Relaxed structures from a DFT study of randomly placed interstitial N atoms in NiAl (Pm-3m); 2.8 per 100 lattice sites

They can include metastable forms, forms that only their symmetry keeps from distorting, and reference structures, such as a clean host or a free molecule. Many lattices were held, and may come from another functional. Learned potentials proposed many of the starting structures, and made any amorphous part.

A periodic cell (106 Al, 6 N and 106 Ni atoms), relaxed in PBEsol with the lattice free:
218
Lattice="-0.0066 -11.5343 5.7475 2.8788 -5.7575 -11.4791 14.4724 2.8956 2.8813" pbc="T T T"
Ni 2.877 -5.877 -11.071
Al 4.39 -7.254 -9.934
Ni 2.879 -11.532 -8.588
Ni 2.846 -5.812 -8.571
Ni 11.579 -5.796 -8.551
Ni 2.887 -8.682 -8.544
Ni 5.796 -8.665 -8.513
Ni 5.787 -5.794 -8.543
Ni 8.672 -5.804 -8.536
Al 4.311 -12.972 -7.179
Al 7.243 -4.286 -7.175
Al 4.34 -10.112 -7.137
Al 7.21 -10.134 -7.13
Al 10.127 -10.091 -7.139
Al 4.328 -7.22 -7.131
Al 7.241 -7.213 -7.125
Al 10.121 -7.231 -7.122
Al 13.007 -7.2 -7.131
Al 4.259 -4.389 -7.135
Al 15.83 -4.358 -7.072
Al 10.199 -4.348 -7.116
Al 13.006 -4.316 -7.134
Ni 5.754 -14.453 -5.77
Ni 2.845 -14.363 -5.751
Ni 5.801 -5.71 -5.753
Ni 8.693 -5.713 -5.768
Ni 2.876 -2.907 -5.771
Ni 5.79 -11.606 -5.706
Ni 8.65 -11.564 -5.706
Ni 2.855 -11.502 -5.724
Ni 11.59 -11.503 -5.742
Ni 2.88 -8.666 -5.727
Ni 8.664 -8.682 -5.711
Ni 11.569 -8.663 -5.704
Ni 14.484 -8.664 -5.746
Ni 5.799 -8.643 -5.736
Ni 2.838 -5.816 -5.724
Ni 11.577 -5.775 -5.695
Ni 14.415 -5.761 -5.675
Ni 5.745 -2.924 -5.732
Ni 8.74 -2.878 -5.729
Ni 11.594 -2.86 -5.692
Ni 14.43 -2.868 -5.679
Al 4.282 -15.862 -4.275
Al 4.28 -12.953 -4.331
Al 7.227 -12.999 -4.262
Al 13.006 -12.952 -4.305
Al 10.174 -12.907 -4.321
Al 4.391 -10.128 -4.341
Al 7.221 -10.102 -4.292
Al 10.114 -10.095 -4.3
Al 13.044 -10.077 -4.291
Al 15.905 -10.066 -4.292
Al 7.244 -7.175 -4.32
Al 10.101 -7.205 -4.303
Al 13.006 -7.226 -4.284
Al 15.888 -7.196 -4.272
Al 4.379 -7.147 -4.339
Al 1.441 -4.305 -4.327
Al 4.305 -4.321 -4.308
Al 7.254 -4.301 -4.312
Al 10.127 -4.294 -4.274
Al 12.992 -4.304 -4.267
Al 15.886 -4.345 -4.259
Al 10.127 -1.419 -4.314
Al 13.028 -1.416 -4.291
Al 15.897 -1.446 -4.286
Al 7.173 -15.783 -4.209
Al 10.138 -15.785 -4.214
Ni 2.86 -14.401 -2.861
Ni 14.373 -14.43 -2.889
Ni 2.882 -11.522 -2.89
Ni 8.682 -11.504 -2.855
Ni 11.607 -11.483 -2.854
Ni 14.486 -11.541 -2.868
Ni 3.256 -8.657 -2.909
Ni 11.549 -8.673 -2.893
Ni 5.796 -8.608 -2.903
Ni 8.639 -8.648 -2.893
Ni 11.528 -5.755 -2.883
Ni 14.427 -5.769 -2.866
Ni 2.871 -5.694 -2.866
Ni 5.805 -5.72 -2.891
Ni 8.68 -5.739 -2.883
Ni 5.773 -2.913 -2.893
Ni 2.855 -2.804 -2.875
Ni 5.38 -14.414 -2.813
N 7.237 -14.406 -2.839
Ni 11.6 -14.392 -2.845
Ni 9.085 -14.314 -2.766
Ni 5.782 -11.527 -2.842
Ni 14.473 -8.619 -2.826
Ni 14.472 -2.901 -2.843
Ni 8.663 -2.817 -2.841
Ni 11.545 -2.802 -2.837
Al 1.464 -10.083 -1.463
Al 12.912 -7.273 -1.485
Al 7.247 -7.165 -1.452
Al 10.094 -7.2 -1.454
Al 1.468 -4.252 -1.455
Al 12.95 -4.259 -1.47
Al 7.126 -1.421 -1.471
Al 13.046 -1.405 -1.479
Al 7.231 -12.999 -1.449
Al 13.035 -12.955 -1.409
Al 15.863 -12.96 -1.387
Al 4.269 -12.933 -1.409
Al 10.223 -12.89 -1.371
Al 4.415 -10.085 -1.421
Al 7.228 -10.065 -1.448
Al 10.102 -10.071 -1.448
Al 13.027 -10.085 -1.428
Al 15.891 -10.068 -1.412
Al 1.481 -7.142 -1.434
Al 4.394 -7.135 -1.438
Al 15.888 -7.144 -1.364
Al 4.332 -4.299 -1.444
Al 7.233 -4.314 -1.439
Al 10.109 -4.288 -1.423
Al 15.886 -4.349 -1.355
Al 1.443 -1.394 -1.409
Al 4.341 -1.427 -1.42
Al 10.111 -1.4 -1.415
Ni 2.922 -11.479 -0.051
Ni 14.035 -5.807 -0.112
Ni 14.452 -2.784 -0.051
Ni 5.802 -11.584 -0.047
Ni 8.664 -11.558 -0.042
Ni 11.589 -11.494 0.01
Ni 14.483 -11.523 0.027
Ni 11.507 -8.672 -0.013
Ni 14.44 -8.657 0.024
Ni 3.025 -8.597 0.005
Ni 5.816 -8.553 0.008
Ni 8.655 -8.609 -0.026
Ni 2.932 -5.763 -0.003
Ni 11.533 -5.765 0.004
Ni 5.792 -5.732 0.002
Ni 8.705 -5.736 0.011
Ni 5.763 -2.946 0.001
Ni 8.632 -2.872 -0.006
Ni 11.609 -2.867 0.03
Ni 2.927 -2.833 0.011
N 10.154 -0.024 -0.015
Ni 14.502 0.046 -0.039
Ni 2.921 0.029 0.087
Ni 8.288 -0.037 0.098
Ni 12 0.136 0.055
N 15.863 -5.687 0.178
Ni 5.779 0.04 0.423
Al 1.486 -12.986 1.342
Al 4.29 -13.02 1.366
Al 7.261 -13.044 1.364
Al 1.579 -10.05 1.384
Al 10.075 -10.1 1.397
Al 12.999 -10.075 1.424
Al 15.915 -10.064 1.421
Al 4.362 -10.036 1.377
Al 7.25 -10.046 1.357
Al 12.892 -7.274 1.443
Al 1.411 -7.219 1.365
Al 4.356 -7.165 1.45
Al 7.258 -7.17 1.442
Al 10.083 -7.216 1.446
Al 10.109 -4.292 1.429
Al 10.125 -1.402 1.415
Al 10.11 1.401 1.415
Al 1.521 -4.28 1.499
Al 4.34 -4.335 1.464
Al 7.239 -4.326 1.455
Al 12.981 -4.301 1.461
Al 4.328 -1.505 1.532
Al 7.19 -1.546 1.549
Al 13.064 -1.393 1.47
Al 13.122 1.535 1.53
Ni 5.795 -11.565 2.447
N 14.495 -4.349 2.689
Ni 2.909 -11.539 2.829
Ni 8.658 -11.538 2.808
Ni 11.538 -11.517 2.805
Ni 14.48 -11.484 2.836
Ni 14.476 -8.621 2.825
Ni 2.901 -8.668 2.869
Ni 8.639 -8.721 2.9
Ni 11.438 -8.729 2.884
Ni 5.801 -8.585 2.856
Ni 2.864 -5.785 2.865
Ni 5.811 -5.75 2.896
Ni 8.693 -5.736 2.883
Ni 11.49 -5.743 2.881
Ni 5.776 -2.957 2.948
Ni 8.704 -2.864 2.894
Ni 11.532 -2.828 2.852
Ni 11.558 0.017 2.935
Ni 14.366 -6.163 3.003
Ni 14.505 -2.5 2.969
Ni 14.508 0.015 2.971
Al 13.022 -10.061 4.202
Al 13.06 -4.306 4.246
N 5.663 -11.528 4.297
Al 10.075 -10.15 4.343
Al 1.427 -10.098 4.306
Al 4.346 -10.084 4.299
Al 7.135 -10.127 4.274
Al 12.838 -7.252 4.308
Al 4.334 -7.215 4.297
Al 7.241 -7.186 4.301
Al 10.08 -7.215 4.308
Al 10.135 -4.302 4.311
Al 12.98 -1.394 4.377
Ni 14.517 -8.576 5.324
Ni 5.799 -8.591 5.705
Ni 8.653 -8.634 5.726
Ni 11.589 -5.757 5.737
Ni 11.507 -8.642 5.77
Ni 14.459 -5.718 5.75
N 14.52 -8.594 7.177
Al 13.048 -7.229 7.187

A periodic cell (106 Al, 6 N and 106 Ni atoms), relaxed in PBEsol with the lattice free:
218
Lattice="-2.8782 5.7325 -11.5764 2.878 -11.4735 -5.7924 -14.4375 -2.8823 0.0036" pbc="T T T"
Al -4.339 -7.212 -15.992
Al -7.203 -4.311 -15.952
Al -4.346 -4.262 -15.998
Al -1.404 -4.264 -15.982
Al -10.094 -7.206 -15.944
Al -7.13 -7.163 -15.907
Al -13.05 -7.141 -15.897
Ni -2.882 -5.733 -14.858
Ni -11.599 -8.602 -14.491
Ni -14.485 -5.776 -14.45
Ni -11.536 -5.785 -14.477
Ni -8.64 -5.78 -14.536
Ni -5.773 -5.734 -14.505
Ni -0.004 -5.733 -14.488
Ni -8.684 -2.919 -14.515
Ni -5.739 -2.898 -14.518
Ni -2.865 -2.86 -14.525
Ni -8.612 -8.645 -14.44
Ni -14.429 -2.931 -14.431
Ni -11.553 -2.926 -14.435
Al -13.015 -10.036 -13.065
Al -10.163 -9.996 -13.11
Al -10.093 -7.184 -13.058
Al -7.212 -4.332 -13.067
Al -7.251 -1.538 -13.106
Al -4.271 -1.514 -13.081
Al -7.29 1.347 -13.062
Al -13.007 -7.18 -13.033
Al -7.197 -7.169 -13.04
Al -4.305 -7.118 -13.016
Al -1.471 -7.122 -13.026
N -2.894 -5.714 -13.004
Al -13.001 -4.353 -13.019
Al -10.087 -4.334 -13.042
Al -4.31 -4.327 -13.037
Al -1.485 -4.322 -13.019
Al -15.873 -1.477 -13.018
Al -12.992 -1.467 -13.003
Al -10.107 -1.496 -13.027
Al -1.455 -1.463 -13.013
Al -4.259 1.35 -13.049
Ni -5.783 -0.096 -11.961
Ni -11.563 -8.599 -11.62
Ni -8.661 -8.593 -11.613
Ni -5.758 -8.53 -11.559
Ni 0.023 -8.523 -11.602
Ni -14.501 -5.78 -11.593
Ni -11.525 -5.737 -11.599
Ni -8.628 -5.729 -11.603
Ni -5.819 -5.736 -11.568
Ni 0.024 -5.725 -11.588
Ni -5.754 -2.953 -11.593
Ni -14.456 -2.9 -11.588
Ni -11.56 -2.89 -11.591
Ni -8.609 -2.887 -11.59
Ni -11.523 -0.052 -11.584
Ni -8.668 -0.089 -11.583
Ni -14.443 -0.043 -11.61
Ni -2.85 -0.032 -11.556
Ni -14.831 2.833 -11.577
Ni -11.112 2.834 -11.575
Ni -8.593 2.816 -11.628
Ni -5.805 2.83 -11.595
Ni -2.961 2.779 -11.614
N -12.972 2.871 -11.562
Ni -2.874 -8.535 -11.512
Ni -2.922 -2.836 -11.524
Ni -2.894 -5.741 -11.155
Al -7.229 -10.072 -10.154
Al -13.024 -7.192 -10.178
Al -10.064 -7.199 -10.201
Al -13.034 -4.293 -10.177
Al -10.055 -4.257 -10.175
Al -13.003 -1.449 -10.156
Al -12.987 1.444 -10.171
Al -4.322 4.252 -10.211
Al -12.98 -10.016 -10.139
Al -10.15 -10.01 -10.116
Al -4.297 -9.98 -10.064
Al -1.439 -9.957 -10.141
Al -7.24 -7.176 -10.135
Al -1.373 -7.159 -10.053
Al -7.219 -4.302 -10.111
Al -4.389 -4.285 -10.055
Al -1.416 -4.271 -10.057
Al -10.095 -1.457 -10.127
Al -7.179 -1.461 -10.113
Al -4.356 -1.435 -10.101
Al -1.449 -1.437 -10.114
N -5.764 -0.043 -10.106
Al -15.968 1.36 -10.132
Al -10.01 1.366 -10.094
Al -7.176 1.363 -10.13
Al -4.364 1.371 -10.127
Al -1.455 1.417 -10.139
Al -4.397 -7.181 -10.045
Ni -11.522 -5.741 -9.076
Ni -14.454 0.012 -8.76
Ni -11.555 -11.436 -8.677
Ni -11.543 -8.607 -8.7
Ni -8.689 -8.621 -8.717
Ni -5.832 -8.635 -8.679
Ni -2.886 -8.569 -8.652
Ni 0.042 -8.555 -8.655
Ni -8.647 -5.737 -8.687
Ni -2.906 -5.743 -8.651
Ni -14.438 -2.914 -8.681
Ni -0.031 -2.852 -8.661
Ni -11.555 -2.821 -8.669
Ni -2.908 -2.85 -8.655
Ni -11.549 0.017 -8.745
Ni -8.648 -0.038 -8.677
Ni -2.858 -0.002 -8.659
Ni -8.575 2.846 -8.65
Ni -5.756 2.882 -8.696
Ni -2.956 2.859 -8.699
Ni -8.663 -11.482 -8.625
Ni -5.799 -11.492 -8.618
Ni -5.839 -5.746 -8.645
Ni 0.076 -5.706 -8.647
Ni -8.678 -2.863 -8.624
Ni -5.774 -2.919 -8.615
Ni -5.771 -0.03 -8.247
Al -10.159 -12.859 -7.259
Al -13.063 -1.467 -7.296
Al -1.445 1.454 -7.258
Al -12.953 -10.006 -7.227
Al -10.116 -10.012 -7.233
Al -7.251 -10.04 -7.213
Al -4.344 -10.025 -7.238
Al -1.464 -9.96 -7.214
Al 1.488 -9.952 -7.195
Al -7.263 -7.195 -7.237
Al -4.37 -7.184 -7.232
Al -12.96 -7.137 -7.213
Al -10.14 -7.145 -7.24
Al -1.419 -7.136 -7.229
N -11.566 -5.73 -7.218
Al -12.988 -4.333 -7.221
Al -10.152 -4.335 -7.226
Al -7.24 -4.345 -7.199
Al -4.342 -4.348 -7.212
Al -1.437 -4.312 -7.229
Al -7.206 -1.561 -7.169
Al -4.279 -1.49 -7.15
Al -10.125 -1.412 -7.194
Al -1.457 -1.444 -7.216
Al -10.069 1.408 -7.203
Al -7.158 1.55 -7.183
Al -4.297 1.501 -7.171
Ni -2.862 -11.454 -5.848
Ni 0.023 -11.454 -5.806
Ni -11.535 -11.415 -5.78
Ni -8.7 -11.439 -5.78
Ni -5.769 -11.445 -5.79
Ni -8.716 -8.581 -5.779
Ni -5.808 -8.62 -5.791
Ni -2.899 -8.576 -5.82
Ni 0.025 -8.545 -5.797
Ni -8.662 -5.769 -5.759
Ni -5.824 -5.805 -5.786
Ni -2.9 -5.779 -5.821
Ni 0.068 -5.716 -5.804
Ni -8.708 -2.958 -5.776
Ni -14.465 -2.909 -5.769
Ni -11.587 -2.86 -5.772
Ni -2.877 -2.933 -5.788
Ni -14.449 0.026 -5.831
Ni -11.947 0.006 -5.837
N -10.092 0 -5.786
Ni -8.239 0.025 -5.773
Ni -2.888 0.031 -5.813
Ni -11.531 -8.621 -5.749
Ni -5.726 -2.937 -5.732
Ni -0.059 -2.868 -5.747
Ni -5.724 0.008 -5.723
Ni -11.538 -5.735 -5.361
Al -7.246 -10.057 -4.354
Al -4.347 -7.216 -4.364
Al -1.431 -7.174 -4.377
Al -4.371 -4.421 -4.379
Al -1.407 -4.399 -4.388
Al -10.103 -1.394 -4.362
Al -1.418 1.512 -4.394
Al -10.111 -10.051 -4.305
Al -13.007 -7.221 -4.277
Al -7.258 -7.213 -4.33
Al 1.464 -7.162 -4.342
Al -13.054 -4.277 -4.277
Al -10.081 -4.261 -4.268
Al -7.237 -4.341 -4.333
Al -7.17 -1.481 -4.298
Al -13.049 -1.439 -4.318
Al -4.298 -1.449 -4.321
Al -1.481 -1.434 -4.323
Al -10.079 -7.22 -4.246
Ni -5.827 -5.817 -2.925
Ni -2.887 -5.812 -2.916
Ni 0.046 -5.783 -2.91
Ni -2.888 -3.293 -2.918
Ni -5.783 -2.914 -2.929
Ni -0.007 -2.913 -2.904
Ni -14.456 -2.837 -2.894
Ni -11.553 -2.81 -2.922
Ni -8.665 -2.83 -2.921
N -2.894 -1.444 -2.937
Ni -5.766 0.034 -2.906
Ni -2.845 0.407 -2.854
Ni -11.545 -5.712 -2.84
Ni -8.673 -5.738 -2.834
Al -13.074 -4.356 -1.487
Al -7.177 -4.369 -1.494
Al -1.489 -1.452 -1.493
Al -7.148 -1.407 -1.489
Al -4.291 -1.434 -1.499
Al -10.105 -4.263 -1.413
Al -10.107 -1.453 -1.399
Ni -0.025 -0.004 -0.055

A periodic cell (106 Al, 6 N and 106 Ni atoms), relaxed in PBEsol with the lattice free:
218
Lattice="-0.0026 -5.7314 11.5782 -8.6706 8.598 5.7914 -11.538 -8.5827 -2.8847" pbc="T T T"
Al -12.982 -7.123 -1.438
Al -10.116 -7.083 -1.434
Ni -11.583 -8.576 0.002
Ni -14.416 -5.736 0
Ni -8.616 -5.695 0.032
Ni -5.709 -2.833 0.015
Ni -11.56 -5.694 0.051
Ni -8.214 -2.98 0.089
Al -15.805 -4.347 1.441
Al -10.077 -4.206 1.431
Al -4.296 1.459 1.443
Al -12.97 -7.161 1.456
Al -10.11 -7.094 1.466
Al -13.051 -4.321 1.516
Al -4.322 -4.286 1.48
Al -13.089 -1.367 1.509
Al -10.121 -1.405 1.506
Al -7.102 -1.405 1.542
Al -4.32 -1.399 1.473
Al -1.536 -1.368 1.515
Al -7.096 -4.328 1.556
Ni -11.478 -8.637 2.833
Ni -16.945 -2.88 2.832
Ni -8.64 -8.625 2.873
Ni -14.415 -5.789 2.929
Ni -11.544 -5.677 2.871
Ni -8.62 -5.666 2.929
Ni -5.715 -5.737 2.945
Ni -14.463 -2.818 2.942
Ni -11.604 -2.803 2.92
Ni -8.6 -2.834 2.933
Ni -11.596 0.02 2.889
Ni -8.626 0.019 2.93
Ni -2.911 0.039 2.921
Ni -17.359 0.097 2.859
Ni -14.503 0.051 2.947
Ni -5.702 2.891 2.949
Ni -5.707 -2.833 2.971
Ni -2.937 -2.84 2.963
Ni -5.728 0.056 2.964
Al -12.964 -10.035 4.322
Al -10.084 -10.046 4.292
Al -12.971 -7.225 4.274
Al -10.052 -7.181 4.262
Al -7.202 -7.168 4.322
Al -13.022 -4.245 4.309
Al -10.071 -4.223 4.285
Al -18.858 -1.45 4.292
Al -10.109 -1.404 4.337
Al -15.869 1.519 4.326
Al -13.013 1.454 4.346
Al -10.084 1.491 4.342
Al -13.003 4.318 4.335
Al -10.142 4.283 4.312
Al -15.794 -4.365 4.368
Al -7.174 -4.267 4.366
Al -4.325 -4.287 4.386
Al -15.88 -1.39 4.392
Al -13.014 -1.393 4.368
Al -7.208 -1.4 4.379
Al -4.331 -1.399 4.385
Al -1.466 -1.42 4.357
Al -4.305 1.427 4.369
Al -7.253 1.523 4.391
N -8.6 3.07 4.39
Al -7.171 4.348 4.377
Ni -11.55 -5.72 5.384
N -17.438 -1.475 5.567
Ni -11.528 -11.47 5.741
Ni -11.526 -8.635 5.742
Ni -8.684 -8.597 5.744
Ni -14.365 -8.587 5.791
Ni -14.388 -5.772 5.785
Ni -8.601 -5.702 5.76
Ni -5.74 -5.738 5.779
Ni -14.378 -2.88 5.835
Ni -11.551 -2.812 5.783
Ni -8.693 -2.84 5.783
Ni -5.755 -2.812 5.803
Ni -2.891 -2.841 5.814
Ni -14.419 0.015 5.812
Ni -11.558 0.022 5.775
Ni -8.692 -0.007 5.765
Ni -5.796 0.017 5.812
Ni -2.884 -0.018 5.793
Ni -17.275 0.365 5.842
Ni -11.605 2.847 5.797
Ni -5.671 2.803 5.813
Ni -14.407 2.891 5.795
Ni -11.606 5.744 5.782
Ni -9.111 5.828 5.818
Ni -17.227 -3.274 5.936
N -7.26 5.584 5.932
Ni -8.78 2.74 6.206
Al -7.157 -7.203 7.147
Al -18.727 -1.456 7.142
Al -12.959 -10.033 7.219
Al -10.118 -10.033 7.194
Al -15.848 -7.184 7.248
Al -12.943 -7.155 7.239
Al -4.319 -7.173 7.218
Al -10.135 -7.148 7.157
N -11.515 -5.733 7.242
Al -10.138 -4.303 7.199
Al -4.322 -4.28 7.231
Al -1.438 -4.311 7.213
Al -7.151 -4.237 7.178
Al -15.903 -1.442 7.192
Al -12.974 -1.426 7.247
Al -15.781 -4.393 7.308
Al -12.95 -4.327 7.251
Al -10.118 -1.434 7.253
Al -7.24 -1.429 7.254
Al -4.331 -1.422 7.262
Al -10.213 1.35 7.331
Al -13.004 1.426 7.257
Al -7.195 1.386 7.296
Al -4.31 1.382 7.265
Al -15.829 1.493 7.294
Al -7.241 4.227 7.317
Al -10.232 4.296 7.328
Ni -8.531 -5.715 8.32
Ni -8.702 -8.592 8.562
Ni -5.77 -8.57 8.649
Ni -11.536 -14.261 8.713
Ni -11.528 -11.419 8.715
Ni -8.681 -11.405 8.667
Ni -14.399 -8.59 8.651
Ni -11.515 -8.631 8.656
Ni -14.45 -5.763 8.721
Ni -17.302 -5.744 8.702
Ni -5.735 -5.732 8.657
Ni -2.901 -5.716 8.651
Ni -17.322 -2.877 8.672
Ni -14.433 -2.867 8.656
Ni -11.533 -2.867 8.708
Ni -8.69 -2.891 8.715
Ni -5.786 -2.87 8.681
Ni -2.859 -2.863 8.662
Ni -14.454 -0.022 8.661
Ni -11.578 -0.04 8.738
Ni -8.683 -0.028 8.723
Ni -5.776 0.009 8.71
Ni -11.624 2.839 8.736
Ni -8.743 2.827 8.708
Ni -5.73 2.824 8.705
Ni -8.816 5.734 8.741
Ni -11.691 -5.721 9.096
Al -13.018 -10.042 10.107
Al -7.173 -10.023 10.064
Al -15.897 -7.177 10.141
Al -10.115 -7.175 10.13
Al -7.172 -7.147 10.112
Al -4.314 -7.144 10.104
Al -18.773 -4.31 10.112
Al -15.906 -4.292 10.131
Al -7.233 -4.348 10.128
Al -4.31 -4.287 10.095
Al -1.431 -4.281 10.113
Al -15.891 -1.435 10.104
Al -13.019 -1.446 10.124
Al -10.107 -1.449 10.144
Al -7.222 -1.444 10.124
Al -4.313 -1.433 10.104
Al -13.009 1.403 10.149
Al -7.226 1.414 10.135
Al -10.069 -9.944 10.2
Al -13.108 -7.195 10.185
N -8.688 -5.891 10.19
Al -10.049 -4.359 10.206
Al -13.092 -4.224 10.193
Al -10.144 1.41 10.156
Al -7.286 4.233 10.157
Al -10.161 4.279 10.164
Ni -17.345 -2.854 11.541
Ni -5.739 -2.874 11.523
Ni -2.884 -2.859 11.542
Ni -14.437 -0.029 11.546
Ni -8.684 2.83 11.54
Ni -8.664 5.726 11.538
Ni -14.459 -8.616 11.606
N -10.053 -8.392 11.597
Ni -17.335 -5.724 11.591
Ni -14.504 -5.677 11.596
Ni -11.697 -5.684 11.61
Ni -5.695 -5.697 11.564
Ni -2.884 -5.694 11.565
Ni -8.649 -2.857 11.586
Ni -14.496 -2.831 11.59
Ni -11.58 -2.849 11.566
Ni -11.574 -0.024 11.57
Ni -8.671 -0.004 11.575
Ni -5.769 -0.015 11.563
Ni -11.586 2.862 11.594
Ni -11.916 -8.613 11.662
Ni -8.569 -5.583 12.021
Al -15.88 -7.095 13.005
Al -18.786 -4.264 13.02
Al -13.061 -4.262 13.048
Al -10.245 -4.288 13.033
Al -15.917 -4.249 13.029
Al -15.9 -1.412 12.999
Al -13.016 -1.424 13.013
Al -10.146 -1.399 12.981
Al -7.174 -1.406 12.989
Al -4.322 -1.438 12.995
Al -10.121 1.444 13.005
Al -7.218 1.433 13.006
Al -7.044 -4.235 13.071
Ni -8.694 -2.906 14.109
Ni -11.549 -0.01 14.435
Ni -8.66 0.058 14.406
Ni -14.437 -2.826 14.466
Ni -11.611 -2.847 14.49
Ni -5.78 -0.023 14.46
Ni -8.664 2.882 14.473
Al -10.157 1.491 15.854
Al -7.241 1.398 15.96
